Relaxed crystal structures

LaCoAl4 (Pmma), relaxed in PBE:
{"group": "Pmma", "cell": {"a": 7.707, "b": 4.065, "c": 6.999}, "sites": [["La", "2e", 0.25, 0, 0.3877], ["Co", "2e", 0.25, 0, 0.8185], ["Al", "2a", 0, 0, 0], ["Al", "2f", 0.25, 0.5, 0.0446], ["Al", "4j", 0.071, 0.5, 0.7089]]}

TiFeCoAl (F-43m), relaxed in PBE:
{"group": "F-43m", "cell": {"a": 5.806}, "sites": [["Al", "4a", 0, 0, 0], ["Ti", "4b", 0.5, 0.5, 0.5], ["Fe", "4c", 0.25, 0.25, 0.25], ["Co", "4d", 0.75, 0.75, 0.75]]}

VMnCoAl (F-43m), relaxed in PBE:
{"group": "F-43m", "cell": {"a": 5.734}, "sites": [["Al", "4a", 0, 0, 0], ["V", "4b", 0.5, 0.5, 0.5], ["Mn", "4c", 0.25, 0.25, 0.25], ["Co", "4d", 0.75, 0.75, 0.75]]}

TiCoAs (Pnma), relaxed in PBE:
{"group": "Pnma", "cell": {"a": 6.226, "b": 3.705, "c": 7.056}, "sites": [["Ti", "4c", 0.0252, 0.25, 0.6836], ["Co", "4c", 0.1377, 0.25, 0.0617], ["As", "4c", 0.7614, 0.25, 0.1208]]}

CoSbAs (P21/c), relaxed in PBE:
{"group": "P2_1/c", "cell": {"a": 6.229, "b": 6.144, "c": 6.261, "beta": 116.06}, "sites": [["Co", "4e", 0.2885, 0.0098, 0.2939], ["As", "4e", 0.3516, 0.3561, 0.167], ["Sb", "4e", 0.1525, 0.6329, 0.3653]]}

CoAsTe (Pmn21), relaxed in PBE:
{"group": "Pmn2_1", "cell": {"a": 3.732, "b": 5.006, "c": 6.014}, "sites": [["Co", "2a", 0, 0.7686, 0], ["As", "2a", 0, 0.9743, 0.3572], ["Te", "2a", 0, 0.5391, 0.6276]]}

CoGeTe (P21/c), relaxed in PBE:
{"group": "P2_1/c", "cell": {"a": 6.296, "b": 6.187, "c": 6.331, "beta": 117.12}, "sites": [["Co", "4e", 0.2786, 0.0047, 0.2883], ["Ge", "4e", 0.3569, 0.3422, 0.1594], ["Te", "4e", 0.1573, 0.6265, 0.3623]]}

CoGa3 (P42/mnm), relaxed in PBE:
{"group": "P4_2/mnm", "cell": {"a": 6.26, "c": 6.484}, "sites": [["Co", "4f", 0.3447, 0.3447, 0], ["Ga", "4c", 0, 0.5, 0], ["Ga", "8j", 0.1521, 0.1521, 0.2567]]}

CoZnGa2 (P42/mnm), relaxed in PBE:
{"group": "P4_2/mnm", "cell": {"a": 6.368, "c": 6.188}, "sites": [["Co", "4f", 0.3516, 0.3516, 0], ["Zn", "4c", 0, 0.5, 0], ["Ga", "8j", 0.1607, 0.1607, 0.2621]]}

Co2SbAs3 (P-1), relaxed in PBE:
{"group": "P-1", "cell": {"a": 6.087, "b": 6.021, "c": 6.128, "alpha": 90.82, "beta": 115.89, "gamma": 89.06}, "sites": [["Co", "2i", 0.2755, 0.0095, 0.2829], ["Co", "2i", 0.2856, 0.4988, 0.7972], ["As", "2i", 0.3491, 0.3552, 0.167], ["As", "2i", 0.3469, 0.1352, 0.6751], ["Sb", "2i", 0.151, 0.6359, 0.3661], ["As", "2i", 0.1541, 0.8682, 0.8679]]}

Co2SnGeTe2 (P21), relaxed in PBE:
{"group": "P2_1", "cell": {"a": 6.451, "b": 6.329, "c": 6.51, "beta": 117.49}, "sites": [["Co", "2a", 0.2778, 0.0072, 0.0256], ["Co", "2a", 0.7362, 0.008, 0.4543], ["Ge", "2a", 0.3568, 0.3471, 0.9071], ["Sn", "2a", 0.6464, 0.6651, 0.5899], ["Te", "2a", 0.1554, 0.6335, 0.1139], ["Te", "2a", 0.847, 0.3736, 0.381]]}
